Relaxed structures: CsGaF4

In CsGaF4, every Cs atom was replaced by K, Rb or Tl. Each began in the structure of CsGaF4, and the atoms and the lattice relaxed within its symmetry.

CsGaF4 (P4/mmm), relaxed in PBEsol (GPAW) (doubtful: two programs disagree under PBEsol):
{"group": "P4/mmm", "cell": {"a": 3.91, "c": 6.479}, "sites": [["Cs", "1a", 0, 0, 0], ["F", "2e", 0, 0.5, 0.5], ["F", "2h", 0.5, 0.5, 0.2113], ["Ga", "1d", 0.5, 0.5, 0.5]]}

KGaF4 (P4/mmm), unstable to distortion according to a learned potential, relaxed in PBEsol (GPAW) (doubtful: two programs disagree under PBEsol):
{"group": "P4/mmm", "cell": {"a": 3.851, "c": 6.298}, "sites": [["F", "2e", 0, 0.5, 0.5], ["F", "2h", 0.5, 0.5, 0.2019], ["Ga", "1d", 0.5, 0.5, 0.5], ["K", "1a", 0, 0, 0]]}

KGaF4 (P4/mmm), unstable to distortion according to a learned potential, relaxed in r2SCAN (VASP) (doubtful: two programs disagree under PBEsol):
{"group": "P4/mmm", "cell": {"a": 3.801, "c": 6.252}, "sites": [["F", "2e", 0, 0.5, 0.5], ["F", "2h", 0.5, 0.5, 0.204], ["Ga", "1d", 0.5, 0.5, 0.5], ["K", "1a", 0, 0, 0]]}

RbGaF4 (P4/mmm), unstable to distortion according to a learned potential, relaxed in PBEsol (GPAW) (doubtful: two programs disagree under PBEsol):
{"group": "P4/mmm", "cell": {"a": 3.873, "c": 6.355}, "sites": [["F", "2e", 0, 0.5, 0.5], ["F", "2h", 0.5, 0.5, 0.205], ["Ga", "1d", 0.5, 0.5, 0.5], ["Rb", "1a", 0, 0, 0]]}

RbGaF4 (P4/mmm), unstable to distortion according to a learned potential, relaxed in r2SCAN (VASP) (doubtful: two programs disagree under PBEsol):
{"group": "P4/mmm", "cell": {"a": 3.832, "c": 6.311}, "sites": [["F", "2e", 0, 0.5, 0.5], ["F", "2h", 0.5, 0.5, 0.2076], ["Ga", "1d", 0.5, 0.5, 0.5], ["Rb", "1a", 0, 0, 0]]}

TlGaF4 (P4/mmm), unstable to distortion according to a learned potential, relaxed in PBEsol (GPAW) (doubtful: two programs disagree under PBEsol):
{"group": "P4/mmm", "cell": {"a": 3.853, "c": 6.36}, "sites": [["F", "2e", 0, 0.5, 0.5], ["F", "2h", 0.5, 0.5, 0.2039], ["Ga", "1d", 0.5, 0.5, 0.5], ["Tl", "1a", 0, 0, 0]]}

TlGaF4 (P4/mmm), unstable to distortion according to a learned potential, relaxed in r2SCAN (VASP) (doubtful: two programs disagree under PBEsol):
{"group": "P4/mmm", "cell": {"a": 3.816, "c": 6.325}, "sites": [["F", "2e", 0, 0.5, 0.5], ["F", "2h", 0.5, 0.5, 0.207], ["Ga", "1d", 0.5, 0.5, 0.5], ["Tl", "1a", 0, 0, 0]]}

TlGaF4 (P4/mmm), held on the lattice of CsGaF4, relaxed in HSE06 (VASP) (doubtful: two programs disagree under PBEsol):
{"group": "P4/mmm", "cell": {"a": 3.9, "c": 6.566}, "sites": [["F", "2e", 0, 0.5, 0.5], ["F", "2h", 0.5, 0.5, 0.2184], ["Ga", "1d", 0.5, 0.5, 0.5], ["Tl", "1a", 0, 0, 0]]}

TlGaF4 (P4/mmm), held on the lattice of CsGaF4, relaxed in PBEsol (GPAW) (doubtful: two programs disagree under PBEsol):
{"group": "P4/mmm", "cell": {"a": 3.91, "c": 6.479}, "sites": [["F", "2e", 0, 0.5, 0.5], ["F", "2h", 0.5, 0.5, 0.209], ["Ga", "1d", 0.5, 0.5, 0.5], ["Tl", "1a", 0, 0, 0]]}

TlGaF4 (P4/mmm), held on the lattice of CsGaF4, relaxed in r2SCAN (VASP) (doubtful: two programs disagree under PBEsol):
{"group": "P4/mmm", "cell": {"a": 3.886, "c": 6.459}, "sites": [["F", "2e", 0, 0.5, 0.5], ["F", "2h", 0.5, 0.5, 0.2128], ["Ga", "1d", 0.5, 0.5, 0.5], ["Tl", "1a", 0, 0, 0]]}
